Relaxed structures from a DFT study of Cu at the coincidence interface of Ir(111) with O-terminated α-quartz SiO2(0001)

They can include metastable forms and reference structures, such as a clean host or a free molecule. Learned potentials proposed many of the starting structures, and made any amorphous part.

A slab (CuIr77O48Si20), relaxed in r2SCAN with the first 25 atoms held:
146
Lattice="9.5154 2.3545 0 -6.7967 7.0634 0 0 0 35.48" pbc="T T F"
Si 3.661 5.939 15.06
Si 1.976 1.242 15.155
Si 6.921 3.018 15.202
Si -1.114 5.531 15.216
O 3.867 4.544 15.885
O -5.101 6.904 15.916
O 6.925 4.425 15.984
O 2.847 6.952 16.038
O -1.066 4.178 16.082
O 1.692 2.418 16.311
O -1.355 6.789 16.251
O 6.952 1.861 16.377
Ir 4.201 4.455 17.87
Ir -5.232 6.776 17.913
Ir 0.219 2.044 17.989
Ir 2.89 2.078 17.992
Ir 5.61 2.068 18.002
Ir 8.272 2.054 17.991
Ir -3.903 4.432 18.013
Ir -1.19 4.361 18.028
Ir 1.52 4.444 18.036
Ir 6.935 4.45 17.953
Ir -2.529 6.747 17.958
Ir 0.112 6.715 18.015
Ir 2.864 6.812 17.964
O -1.039 1.633 6.498
O 3.728 2.917 6.5
O -4.23 4.862 6.526
O 0.682 6.338 6.506
O -1.401 2.829 7.513
O -4.854 6.01 7.457
O 0.127 7.459 7.518
O 3.143 3.933 7.604
Si -0.589 1.525 8.049
Si 4.139 2.726 8.053
Si -3.88 4.881 8.107
Si 0.962 6.186 8.092
O 0.939 1.607 8.49
O 5.605 3.059 8.579
O -2.447 5.328 8.646
O 2.394 6.426 8.743
O 3.524 1.542 8.957
O 0.173 5.122 9.008
O 8.183 2.905 9.087
O 4.988 6.158 9.125
Si 2.058 1.34 9.615
Si 6.704 2.779 9.724
Si -1.278 5.022 9.71
Si 3.526 6.043 9.821
O -4.832 6.915 10.245
O -1.459 3.533 10.306
O -0.258 8.359 10.316
O 3.299 4.565 10.437
O 1.866 2.393 10.825
O 6.533 3.85 10.931
O -1.369 6.074 10.934
O 3.448 7.106 11.032
Si -2.21 2.786 11.529
Si -5.529 6.184 11.52
Si -0.685 7.405 11.542
Si 2.509 3.678 11.553
O -6.774 7.063 12.05
O 1.282 4.5 12.216
O -3.247 3.758 12.281
O 0.668 7.039 12.352
O -1.776 8.106 12.488
O -1.095 2.329 12.593
O 3.566 3.219 12.68
O -4.46 6.011 12.724
Si -0.341 1.056 13.212
Si 1.255 5.793 13.199
Si -3.582 4.846 13.436
Si 4.417 2.132 13.512
O 2.784 5.936 13.696
O 1.01 1.568 13.915
O -2.246 5.497 14.062
O 8.232 2.72 14.316
O 5.637 2.868 14.254
O 0.322 5.648 14.499
O 3.489 1.397 14.612
O 5.119 6.505 14.637
Ir -1.188 1.299 20.096
Ir 4.236 1.305 20.116
Ir 5.587 3.658 20.106
Ir -3.915 6.015 20.118
Ir 1.526 6.012 20.113
Ir 4.23 6.007 20.133
Ir 2.893 8.372 20.095
Ir 1.531 1.282 20.175
Ir -2.568 3.631 20.155
Ir 0.167 3.641 20.186
Ir 2.898 3.655 20.168
Ir -1.207 5.982 20.189
Ir 0.158 8.355 20.213
Ir -1.203 2.849 22.348
Ir 0.162 0.497 22.351
Ir 1.521 2.847 22.392
Ir 4.24 2.85 22.352
Ir 6.959 2.848 22.387
Ir -2.562 5.214 22.372
Ir 0.159 5.212 22.374
Ir 2.895 5.206 22.375
Ir 5.597 5.201 22.371
Ir -3.92 7.552 22.359
Ir -1.193 7.565 22.391
Ir 1.527 7.558 22.353
Ir 4.24 7.554 22.381
Ir 0.167 2.068 24.594
Ir 2.885 2.067 24.604
Ir 5.599 2.071 24.605
Ir 8.317 2.072 24.598
Ir -3.917 4.419 24.602
Ir -1.2 4.417 24.601
Ir 1.522 4.42 24.606
Ir 4.239 4.423 24.597
Ir 6.961 4.42 24.595
Ir -5.277 6.775 24.593
Ir -2.558 6.775 24.601
Ir 0.164 6.773 24.597
Ir 2.881 6.779 24.595
Ir -1.211 1.273 26.809
Ir 1.524 1.285 26.802
Ir 4.258 1.291 26.805
Ir -2.559 3.624 26.809
Ir 0.161 3.634 26.8
Ir 2.883 3.639 26.81
Ir 5.615 3.635 26.812
Ir -3.919 5.991 26.807
Ir -1.191 5.992 26.796
Ir 1.521 5.998 26.792
Ir 4.236 5.99 26.811
Ir 0.161 8.367 26.828
Ir 2.865 8.358 26.805
Ir 0.181 0.494 28.963
Ir 1.531 2.845 28.979
Ir 4.223 2.849 28.967
Ir -1.19 2.865 28.966
Ir -2.537 5.22 28.977
Ir 0.148 5.202 28.972
Ir 2.885 5.222 28.976
Ir 5.604 5.228 28.966
Ir -1.212 7.547 28.966
Ir 4.233 7.543 28.981
Ir -3.926 7.574 28.978
Ir 1.535 7.55 28.968
Cu 6.959 2.858 29.074

A slab (CuIr77O48Si20), relaxed in r2SCAN with the first 25 atoms held:
146
Lattice="9.5154 2.3545 0 -6.7967 7.0634 0 0 0 35.48" pbc="T T F"
Si 3.661 5.939 15.06
Si 1.976 1.242 15.155
Si 6.921 3.018 15.202
Si -1.114 5.531 15.216
O 3.867 4.544 15.885
O -5.101 6.904 15.916
O 6.925 4.425 15.984
O 2.847 6.952 16.038
O -1.066 4.178 16.082
O 1.692 2.418 16.311
O -1.355 6.789 16.251
O 6.952 1.861 16.377
Ir 4.201 4.455 17.87
Ir -5.232 6.776 17.913
Ir 0.219 2.044 17.989
Ir 2.89 2.078 17.992
Ir 5.61 2.068 18.002
Ir 8.272 2.054 17.991
Ir -3.903 4.432 18.013
Ir -1.19 4.361 18.028
Ir 1.52 4.444 18.036
Ir 6.935 4.45 17.953
Ir -2.529 6.747 17.958
Ir 0.112 6.715 18.015
Ir 2.864 6.812 17.964
O 2.553 5.267 5.851
Cu 4.302 5.054 6.328
O -0.36 0.833 6.393
O 4.231 3.263 6.564
O 5.3 6.484 6.591
O -0.713 2.308 6.721
O 1.812 6.034 6.707
Si -0.708 1.209 7.947
Si 3.647 2.948 8.026
Si -4.251 4.947 8.013
O -5.25 6.172 7.958
Si 1.477 5.289 8.209
O 2.398 3.988 8.275
O 2.98 1.508 8.371
O -0.089 5.057 8.445
O 7.395 3.15 8.546
O -2.702 5.275 8.457
O 0.37 1.357 9.093
O 4.836 3.098 9.128
O 4.73 6.203 9.146
O 2.028 6.361 9.277
Si -1.419 5.1 9.398
Si 1.919 1.282 9.566
Si 6.31 2.973 9.74
Si 3.431 6.18 10.094
O -1.481 3.702 10.224
O -0.22 8.605 10.425
O -1.305 6.258 10.524
O -4.58 7.041 10.476
O 2.024 2.51 10.639
O 6.502 4.069 10.906
O 3.386 4.781 10.875
O 3.459 7.335 11.195
Si -0.638 7.419 11.421
Si -2.218 2.989 11.47
Si 2.553 3.641 11.633
Si -5.466 6.382 11.65
O 0.066 0.251 12.022
O -3.26 3.985 12.206
O 0.677 6.882 12.21
O 1.264 4.323 12.364
O -1.71 7.944 12.524
O -1.151 2.511 12.598
O 3.564 3.032 12.723
O -4.531 6.158 12.958
Si -0.367 1.246 13.205
Si 1.242 5.72 13.183
Si 4.454 1.98 13.525
Si -3.617 4.924 13.471
O 2.764 5.912 13.713
O 0.984 1.684 13.972
O -2.262 5.509 14.104
O 5.633 2.774 14.286
O 8.226 2.826 14.284
O 0.311 5.698 14.501
O 5.128 6.472 14.639
O 3.505 1.299 14.652
Ir -1.187 1.299 20.094
Ir 4.237 1.304 20.117
Ir 5.588 3.658 20.104
Ir -3.915 6.014 20.117
Ir 1.528 6.011 20.115
Ir 4.231 6.005 20.131
Ir 2.895 8.37 20.095
Ir 1.53 1.28 20.174
Ir -2.567 3.631 20.154
Ir 0.167 3.642 20.189
Ir 2.898 3.653 20.17
Ir -1.207 5.984 20.188
Ir 0.159 8.355 20.21
Ir -1.203 2.846 22.348
Ir 0.163 0.496 22.351
Ir 1.521 2.845 22.391
Ir 4.243 2.849 22.351
Ir 6.961 2.847 22.388
Ir -2.56 5.213 22.372
Ir 0.16 5.213 22.374
Ir 2.898 5.205 22.376
Ir 5.599 5.199 22.372
Ir -3.917 7.552 22.358
Ir -1.191 7.565 22.391
Ir 1.526 7.559 22.352
Ir 4.24 7.553 22.379
Ir 0.167 2.065 24.594
Ir 2.889 2.067 24.603
Ir 5.606 2.073 24.606
Ir 8.315 2.074 24.598
Ir -3.916 4.417 24.6
Ir -1.2 4.415 24.599
Ir 1.524 4.419 24.61
Ir 4.242 4.422 24.597
Ir 6.964 4.415 24.596
Ir -5.277 6.775 24.591
Ir -2.555 6.776 24.599
Ir 0.165 6.776 24.595
Ir 2.883 6.78 24.593
Ir 1.53 1.283 26.791
Ir 4.274 1.3 26.805
Ir -2.555 3.608 26.807
Ir 0.163 3.632 26.788
Ir 2.887 3.64 26.798
Ir -3.917 5.99 26.802
Ir -1.192 5.99 26.786
Ir 1.521 6 26.78
Ir 4.237 5.993 26.8
Ir 2.852 8.365 26.803
Ir 5.635 3.628 26.854
Ir 8.291 3.614 26.852
Ir 0.159 8.389 26.878
Ir 0.211 0.495 28.942
Ir -1.167 2.884 28.947
Ir 4.196 2.856 28.947
Ir 5.589 5.252 28.945
Ir -1.224 7.52 28.946
Ir 1.545 7.521 28.949
Ir 1.527 2.837 28.973
Ir -2.533 5.209 28.976
Ir 0.147 5.208 28.966
Ir 2.897 5.219 28.97
Ir 4.226 7.544 28.98
Ir -3.919 7.579 28.976

A slab (Ir78O48Si20), relaxed in r2SCAN with the first 25 atoms held:
146
Lattice="9.5154 2.3545 0 -6.7967 7.0634 0 0 0 35.48" pbc="T T F"
Si 3.661 5.939 15.06
Si 1.976 1.242 15.155
Si 6.921 3.018 15.202
Si -1.114 5.531 15.216
O 3.867 4.544 15.885
O -5.101 6.904 15.916
O 6.925 4.425 15.984
O 2.847 6.952 16.038
O -1.066 4.178 16.082
O 1.692 2.418 16.311
O -1.355 6.789 16.251
O 6.952 1.861 16.377
Ir 4.201 4.455 17.87
Ir -5.232 6.776 17.913
Ir 0.219 2.044 17.989
Ir 2.89 2.078 17.992
Ir 5.61 2.068 18.002
Ir 8.272 2.054 17.991
Ir -3.903 4.432 18.013
Ir -1.19 4.361 18.028
Ir 1.52 4.444 18.036
Ir 6.935 4.45 17.953
Ir -2.529 6.747 17.958
Ir 0.112 6.715 18.015
Ir 2.864 6.812 17.964
O 2.259 3.73 6.109
O -0.269 1.45 6.438
O 3.617 3.369 6.538
O 1.965 5.087 6.529
O -4.621 4.952 6.672
O -0.695 2.842 7.124
O -5.163 6.1 7.659
Si -0.631 1.481 8.016
Si 3.534 2.887 8.124
Si 1.558 5.068 8.146
Si -4.072 5.024 8.199
O 7.543 3.156 8.541
O -2.554 5.392 8.505
O 3.125 1.392 8.607
O 0.013 5.165 8.561
O 2.241 3.707 8.676
O 4.972 3.189 8.784
O 2.32 6.264 8.932
O 0.479 1.348 9.149
O 4.949 6.275 9.27
Si -1.299 5.124 9.49
Si 6.349 2.982 9.61
Si 1.971 1.265 9.743
Si 3.513 6.1 10.016
O -1.452 3.672 10.199
O -0.33 8.589 10.291
O -4.655 6.86 10.411
O -1.281 6.212 10.677
O 6.481 4.054 10.813
O 3.47 4.685 10.777
O 2.121 2.34 10.944
O 3.343 7.232 11.135
Si -2.209 2.938 11.434
Si -0.681 7.506 11.433
Si -5.529 6.25 11.637
Si 2.582 3.691 11.694
O 0.048 0.16 12.025
O -3.232 3.924 12.201
O 1.274 4.499 12.229
O 0.637 7.062 12.277
O -1.813 8.104 12.427
O -1.125 2.435 12.524
O 3.543 3.245 12.898
O -4.559 6.05 12.91
Si -0.356 1.191 13.195
Si 1.234 5.835 13.165
Si 4.418 2.067 13.544
Si -3.598 4.871 13.465
O 2.756 5.982 13.703
O 0.994 1.656 13.943
O -2.261 5.509 14.086
O 5.649 2.775 14.279
O 8.225 2.812 14.281
O 0.298 5.695 14.467
O 3.497 1.297 14.626
O 5.143 6.427 14.627
Ir -1.187 1.299 20.098
Ir 4.238 1.306 20.116
Ir 5.588 3.659 20.107
Ir -3.914 6.015 20.118
Ir 1.524 6.015 20.111
Ir 4.231 6.009 20.134
Ir 2.893 8.372 20.096
Ir 1.532 1.281 20.176
Ir -2.566 3.631 20.155
Ir 0.166 3.638 20.182
Ir 2.902 3.656 20.164
Ir -1.208 5.982 20.19
Ir 0.159 8.354 20.215
Ir 0.164 0.499 22.355
Ir -1.202 2.85 22.352
Ir 1.529 2.852 22.383
Ir 4.241 2.852 22.355
Ir 6.96 2.851 22.384
Ir -2.561 5.214 22.375
Ir 0.16 5.204 22.366
Ir 2.889 5.212 22.366
Ir 5.596 5.203 22.375
Ir -3.919 7.554 22.36
Ir -1.192 7.564 22.394
Ir 1.527 7.559 22.358
Ir 4.24 7.555 22.383
Ir 0.165 2.069 24.597
Ir 2.884 2.07 24.604
Ir 5.6 2.071 24.607
Ir 8.319 2.074 24.6
Ir -3.917 4.422 24.603
Ir -1.198 4.421 24.601
Ir 1.523 4.422 24.598
Ir 4.242 4.422 24.601
Ir 6.96 4.423 24.597
Ir -5.275 6.777 24.594
Ir -2.558 6.777 24.601
Ir 0.166 6.779 24.6
Ir 2.883 6.778 24.595
Ir -1.197 1.288 26.803
Ir 1.524 1.286 26.811
Ir 4.242 1.284 26.801
Ir -2.558 3.644 26.805
Ir 0.164 3.639 26.804
Ir 2.881 3.64 26.813
Ir 5.599 3.642 26.807
Ir -3.918 5.994 26.812
Ir -1.193 5.995 26.807
Ir 1.525 5.998 26.795
Ir 4.239 5.994 26.821
Ir 0.165 8.35 26.823
Ir 2.882 8.352 26.8
Ir 0.164 0.503 28.976
Ir -1.195 2.853 28.975
Ir 1.523 2.861 28.983
Ir 4.244 2.854 28.975
Ir 6.959 2.861 28.981
Ir -2.553 5.218 28.978
Ir 0.166 5.207 28.975
Ir 2.878 5.21 28.98
Ir 5.609 5.211 28.98
Ir -3.912 7.566 28.978
Ir -1.196 7.561 28.98
Ir 1.528 7.566 28.977
Ir 4.238 7.563 28.982

A slab (CuIr78O48Si20), relaxed in r2SCAN with the first 25 atoms held:
147
Lattice="9.5154 2.3545 0 -6.7967 7.0634 0 0 0 35.48" pbc="T T F"
Si 3.661 5.939 15.06
Si 1.976 1.242 15.155
Si 6.921 3.018 15.202
Si -1.114 5.531 15.216
O 3.867 4.544 15.885
O -5.101 6.904 15.916
O 6.925 4.425 15.984
O 2.847 6.952 16.038
O -1.066 4.178 16.082
O 1.692 2.418 16.311
O -1.355 6.789 16.251
O 6.952 1.861 16.377
Ir 4.201 4.455 17.87
Ir -5.232 6.776 17.913
Ir 0.219 2.044 17.989
Ir 2.89 2.078 17.992
Ir 5.61 2.068 18.002
Ir 8.272 2.054 17.991
Ir -3.903 4.432 18.013
Ir -1.19 4.361 18.028
Ir 1.52 4.444 18.036
Ir 6.935 4.45 17.953
Ir -2.529 6.747 17.958
Ir 0.112 6.715 18.015
Ir 2.864 6.812 17.964
O -1.038 1.632 6.497
O 3.729 2.914 6.499
O -4.23 4.863 6.525
O 0.682 6.341 6.506
O -1.399 2.829 7.511
O -4.854 6.011 7.458
O 0.127 7.46 7.519
O 3.145 3.933 7.602
Si -0.587 1.525 8.049
Si 4.142 2.725 8.052
Si -3.879 4.881 8.106
Si 0.963 6.186 8.091
O 0.942 1.608 8.488
O 5.608 3.058 8.576
O -2.446 5.327 8.644
O 2.396 6.426 8.741
O 3.526 1.543 8.959
O 0.174 5.122 9.006
O 8.185 2.906 9.088
O 4.989 6.158 9.124
Si 2.06 1.34 9.614
Si 6.706 2.78 9.723
Si -1.277 5.022 9.709
Si 3.526 6.044 9.82
O -4.831 6.916 10.244
O -1.457 3.534 10.306
O -0.256 8.36 10.316
O 3.299 4.565 10.435
O 1.866 2.393 10.825
O 6.533 3.852 10.929
O -1.367 6.075 10.932
O 3.448 7.106 11.031
Si -2.21 2.787 11.528
Si -5.528 6.185 11.52
Si -0.684 7.406 11.542
Si 2.51 3.678 11.553
O -6.774 7.063 12.049
O 1.282 4.501 12.215
O -3.247 3.76 12.279
O 0.668 7.039 12.352
O -1.776 8.106 12.487
O -1.096 2.329 12.593
O 3.568 3.22 12.679
O -4.46 6.011 12.724
Si -0.341 1.057 13.212
Si 1.255 5.793 13.199
Si -3.582 4.846 13.435
Si 4.417 2.132 13.511
O 2.784 5.936 13.696
O 1.009 1.568 13.916
O -2.246 5.496 14.062
O 8.232 2.719 14.316
O 5.637 2.867 14.254
O 0.323 5.648 14.499
O 3.488 1.397 14.611
O 5.119 6.504 14.636
Ir -1.186 1.298 20.098
Ir 4.238 1.306 20.116
Ir 5.59 3.656 20.108
Ir -3.914 6.014 20.118
Ir 1.524 6.014 20.11
Ir 4.231 6.008 20.134
Ir 2.891 8.37 20.096
Ir 1.533 1.28 20.175
Ir -2.566 3.63 20.155
Ir 0.166 3.638 20.182
Ir 2.902 3.655 20.164
Ir -1.207 5.983 20.191
Ir 0.159 8.353 20.215
Ir 0.167 0.498 22.356
Ir -1.202 2.848 22.351
Ir 1.529 2.85 22.383
Ir 4.24 2.852 22.357
Ir 6.959 2.851 22.383
Ir -2.561 5.211 22.374
Ir 0.16 5.2 22.367
Ir 2.89 5.21 22.365
Ir 5.596 5.202 22.375
Ir -3.918 7.551 22.36
Ir -1.194 7.56 22.393
Ir 1.529 7.556 22.357
Ir 4.243 7.553 22.382
Ir 0.165 2.066 24.598
Ir 2.884 2.067 24.605
Ir 5.601 2.061 24.601
Ir 8.314 2.074 24.593
Ir -3.917 4.42 24.605
Ir -1.195 4.42 24.601
Ir 1.524 4.42 24.598
Ir 4.243 4.415 24.601
Ir 6.961 4.419 24.597
Ir -5.278 6.775 24.594
Ir -2.555 6.775 24.602
Ir 0.172 6.779 24.593
Ir 2.881 6.777 24.595
Ir -1.196 1.287 26.804
Ir 1.527 1.28 26.811
Ir 4.24 1.279 26.802
Ir -2.561 3.645 26.809
Ir 0.161 3.634 26.805
Ir 2.883 3.641 26.813
Ir 5.6 3.645 26.808
Ir -3.918 5.984 26.816
Ir -1.198 5.989 26.809
Ir 1.528 5.994 26.796
Ir 4.246 5.993 26.825
Ir 0.166 8.346 26.821
Ir 2.889 8.345 26.803
Ir 0.164 0.502 28.973
Ir -1.185 2.848 28.979
Ir 4.243 2.848 28.973
Ir 1.524 2.857 28.982
Ir 6.96 2.852 28.977
Ir -2.514 5.238 29.001
Ir 0.17 5.203 28.973
Ir 2.873 5.199 28.984
Ir 5.614 5.161 29.002
Ir -3.914 7.571 28.983
Ir -1.191 7.561 28.976
Ir 1.524 7.564 28.973
Ir 4.196 7.58 29.004
Cu -3.91 4.426 30.896

A slab (CuIr78O48Si20), relaxed in r2SCAN with the first 25 atoms held:
147
Lattice="9.5154 2.3545 0 -6.7967 7.0634 0 0 0 35.48" pbc="T T F"
Si 3.661 5.939 15.06
Si 1.976 1.242 15.155
Si 6.921 3.018 15.202
Si -1.114 5.531 15.216
O 3.867 4.544 15.885
O -5.101 6.904 15.916
O 6.925 4.425 15.984
O 2.847 6.952 16.038
O -1.066 4.178 16.082
O 1.692 2.418 16.311
O -1.355 6.789 16.251
O 6.952 1.861 16.377
Ir 4.201 4.455 17.87
Ir -5.232 6.776 17.913
Ir 0.219 2.044 17.989
Ir 2.89 2.078 17.992
Ir 5.61 2.068 18.002
Ir 8.272 2.054 17.991
Ir -3.903 4.432 18.013
Ir -1.19 4.361 18.028
Ir 1.52 4.444 18.036
Ir 6.935 4.45 17.953
Ir -2.529 6.747 17.958
Ir 0.112 6.715 18.015
Ir 2.864 6.812 17.964
O -1.038 1.632 6.497
O 3.73 2.915 6.498
O -4.229 4.862 6.526
O 0.682 6.34 6.506
O -1.399 2.829 7.511
O -4.852 6.011 7.458
O 0.128 7.46 7.52
O 3.146 3.933 7.601
Si -0.587 1.525 8.048
Si 4.142 2.726 8.052
Si -3.878 4.881 8.107
Si 0.964 6.186 8.092
O 0.942 1.608 8.487
O 5.608 3.059 8.577
O -2.444 5.327 8.644
O 2.397 6.426 8.74
O 3.526 1.544 8.958
O 0.175 5.121 9.007
O 8.186 2.906 9.088
O 4.99 6.158 9.125
Si 2.06 1.341 9.614
Si 6.706 2.78 9.723
Si -1.276 5.021 9.709
Si 3.527 6.044 9.82
O -4.831 6.916 10.244
O -1.456 3.533 10.306
O -0.255 8.36 10.316
O 3.299 4.566 10.436
O 1.866 2.394 10.824
O 6.534 3.852 10.929
O -1.366 6.075 10.932
O 3.448 7.107 11.031
Si -2.209 2.787 11.528
Si -5.528 6.185 11.52
Si -0.684 7.406 11.542
Si 2.51 3.679 11.552
O -6.773 7.064 12.049
O 1.282 4.501 12.215
O -3.246 3.76 12.278
O 0.669 7.04 12.352
O -1.776 8.106 12.487
O -1.095 2.329 12.593
O 3.568 3.219 12.679
O -4.46 6.011 12.724
Si -0.341 1.057 13.212
Si 1.255 5.793 13.199
Si -3.582 4.846 13.435
Si 4.417 2.132 13.511
O 2.784 5.935 13.696
O 1.009 1.568 13.916
O -2.246 5.496 14.062
O 8.232 2.72 14.316
O 5.637 2.867 14.254
O 0.322 5.648 14.499
O 3.488 1.397 14.61
O 5.119 6.503 14.636
Ir -1.187 1.297 20.098
Ir 4.238 1.307 20.117
Ir 5.59 3.658 20.107
Ir -3.913 6.014 20.119
Ir 1.524 6.015 20.11
Ir 4.231 6.009 20.134
Ir 2.891 8.37 20.096
Ir 1.533 1.28 20.175
Ir -2.565 3.629 20.156
Ir 0.166 3.637 20.182
Ir 2.902 3.655 20.164
Ir -1.207 5.982 20.19
Ir 0.158 8.354 20.216
Ir 0.167 0.497 22.355
Ir -1.2 2.848 22.352
Ir 1.53 2.849 22.383
Ir 6.96 2.849 22.385
Ir 4.241 2.851 22.356
Ir -2.561 5.212 22.375
Ir 0.16 5.202 22.366
Ir 2.89 5.21 22.365
Ir 5.596 5.203 22.375
Ir -3.918 7.551 22.36
Ir -1.194 7.56 22.395
Ir 1.527 7.556 22.358
Ir 4.242 7.554 22.383
Ir 0.162 2.067 24.593
Ir 2.884 2.066 24.604
Ir 5.604 2.071 24.606
Ir 8.316 2.071 24.598
Ir -3.915 4.417 24.605
Ir -1.197 4.419 24.601
Ir 1.524 4.419 24.597
Ir 4.243 4.415 24.597
Ir 6.963 4.417 24.596
Ir -5.276 6.774 24.596
Ir -2.556 6.776 24.603
Ir 0.17 6.778 24.596
Ir 2.884 6.775 24.595
Ir -1.19 1.282 26.807
Ir 1.529 1.278 26.812
Ir 4.239 1.277 26.803
Ir -2.557 3.648 26.807
Ir 0.166 3.635 26.801
Ir 2.883 3.638 26.81
Ir 5.599 3.644 26.811
Ir -3.918 5.989 26.824
Ir -1.196 5.992 26.807
Ir 1.525 5.994 26.792
Ir 4.243 5.995 26.822
Ir 0.161 8.343 26.829
Ir 2.889 8.347 26.802
Ir 0.155 0.501 28.977
Ir -1.192 2.846 28.975
Ir 1.524 2.861 28.981
Ir 4.247 2.854 28.975
Ir 6.96 2.858 28.982
Ir -2.506 5.19 28.999
Ir 0.172 5.202 28.973
Ir 2.875 5.202 28.979
Ir 5.613 5.198 28.981
Ir 4.197 7.531 29.004
Ir -3.915 7.611 28.998
Ir -1.188 7.565 28.981
Ir 1.526 7.563 28.977
Cu -3.911 5.993 30.895

A slab (CuIr77O48Si20), relaxed in r2SCAN with the first 25 atoms held:
146
Lattice="9.5154 2.3545 0 -6.7967 7.0634 0 0 0 35.48" pbc="T T F"
Si 3.661 5.939 15.06
Si 1.976 1.242 15.155
Si 6.921 3.018 15.202
Si -1.114 5.531 15.216
O 3.867 4.544 15.885
O -5.101 6.904 15.916
O 6.925 4.425 15.984
O 2.847 6.952 16.038
O -1.066 4.178 16.082
O 1.692 2.418 16.311
O -1.355 6.789 16.251
O 6.952 1.861 16.377
Ir 4.201 4.455 17.87
Ir -5.232 6.776 17.913
Ir 0.219 2.044 17.989
Ir 2.89 2.078 17.992
Ir 5.61 2.068 18.002
Ir 8.272 2.054 17.991
Ir -3.903 4.432 18.013
Ir -1.19 4.361 18.028
Ir 1.52 4.444 18.036
Ir 6.935 4.45 17.953
Ir -2.529 6.747 17.958
Ir 0.112 6.715 18.015
Ir 2.864 6.812 17.964
O -1.037 1.631 6.498
O 3.729 2.913 6.5
O -4.232 4.866 6.526
O 0.677 6.35 6.508
O -1.399 2.829 7.511
O -4.855 6.013 7.46
O 0.124 7.466 7.527
O 3.146 3.933 7.602
Si -0.586 1.525 8.05
Si 4.143 2.726 8.054
Si -3.881 4.882 8.107
Si 0.96 6.19 8.093
O 0.943 1.609 8.489
O 5.609 3.059 8.578
O -2.448 5.327 8.645
O 2.394 6.426 8.741
O 3.527 1.544 8.961
O 0.172 5.123 9.005
O 8.186 2.908 9.091
O 4.987 6.158 9.124
Si 2.06 1.341 9.616
Si 6.706 2.781 9.725
Si -1.278 5.022 9.71
Si 3.525 6.044 9.82
O -4.831 6.916 10.246
O -1.457 3.534 10.307
O -0.255 8.361 10.318
O 3.297 4.566 10.437
O 1.865 2.393 10.827
O 6.532 3.853 10.93
O -1.368 6.076 10.932
O 3.447 7.107 11.031
Si -2.21 2.788 11.529
Si -5.529 6.185 11.521
Si -0.685 7.406 11.543
Si 2.509 3.679 11.554
O -6.774 7.064 12.049
O 1.282 4.5 12.217
O -3.247 3.761 12.279
O 0.668 7.039 12.353
O -1.777 8.105 12.488
O -1.097 2.329 12.595
O 3.568 3.22 12.68
O -4.462 6.011 12.726
Si -0.341 1.057 13.213
Si 1.255 5.793 13.2
Si -3.583 4.847 13.436
Si 4.417 2.132 13.512
O 2.785 5.936 13.696
O 1.009 1.568 13.916
O -2.246 5.496 14.062
O 8.233 2.719 14.317
O 5.637 2.868 14.254
O 0.323 5.649 14.5
O 3.489 1.397 14.611
O 5.119 6.504 14.637
Ir -1.185 1.3 20.095
Ir 4.236 1.305 20.114
Ir 5.589 3.658 20.103
Ir -3.913 6.014 20.118
Ir 1.526 6.012 20.107
Ir 4.231 6.008 20.133
Ir 2.894 8.37 20.093
Ir 1.525 1.277 20.183
Ir -2.567 3.629 20.155
Ir 0.167 3.646 20.19
Ir 2.907 3.65 20.172
Ir -1.208 5.981 20.187
Ir 0.16 8.353 20.214
Ir -1.202 2.845 22.35
Ir 0.163 0.494 22.358
Ir 1.531 2.85 22.377
Ir 4.247 2.85 22.359
Ir 6.962 2.845 22.381
Ir -2.56 5.214 22.374
Ir 0.16 5.206 22.369
Ir 2.889 5.212 22.363
Ir 5.6 5.2 22.374
Ir -3.915 7.553 22.358
Ir -1.188 7.565 22.392
Ir 1.526 7.557 22.356
Ir 4.241 7.552 22.382
Ir 0.17 2.066 24.595
Ir 2.884 2.068 24.602
Ir 5.598 2.072 24.602
Ir 8.327 2.072 24.595
Ir -3.915 4.419 24.6
Ir -1.197 4.415 24.598
Ir 1.525 4.417 24.596
Ir 4.243 4.422 24.599
Ir 6.965 4.407 24.604
Ir -5.271 6.773 24.593
Ir -2.547 6.782 24.608
Ir 0.166 6.769 24.594
Ir 2.873 6.78 24.602
Ir -1.183 1.272 26.803
Ir 1.531 1.281 26.8
Ir 4.25 1.295 26.802
Ir -2.553 3.639 26.802
Ir 0.163 3.634 26.793
Ir 2.883 3.642 26.802
Ir 5.612 3.638 26.809
Ir -3.916 5.99 26.809
Ir -1.196 6.001 26.808
Ir 1.512 5.993 26.795
Ir 4.242 5.99 26.819
Cu 0.166 8.347 26.755
Ir 2.879 8.338 26.803
Ir 6.97 2.832 28.943
Ir -1.176 7.577 28.941
Ir 1.506 7.565 28.94
Ir 0.156 0.485 28.96
Ir -1.185 2.845 28.966
Ir 4.264 2.848 28.959
Ir 1.526 2.856 28.971
Ir -2.547 5.204 28.971
Ir 0.162 5.22 28.958
Ir 2.874 5.202 28.97
Ir 5.603 5.209 28.973
Ir -3.91 7.569 28.969
Ir 4.248 7.566 28.975
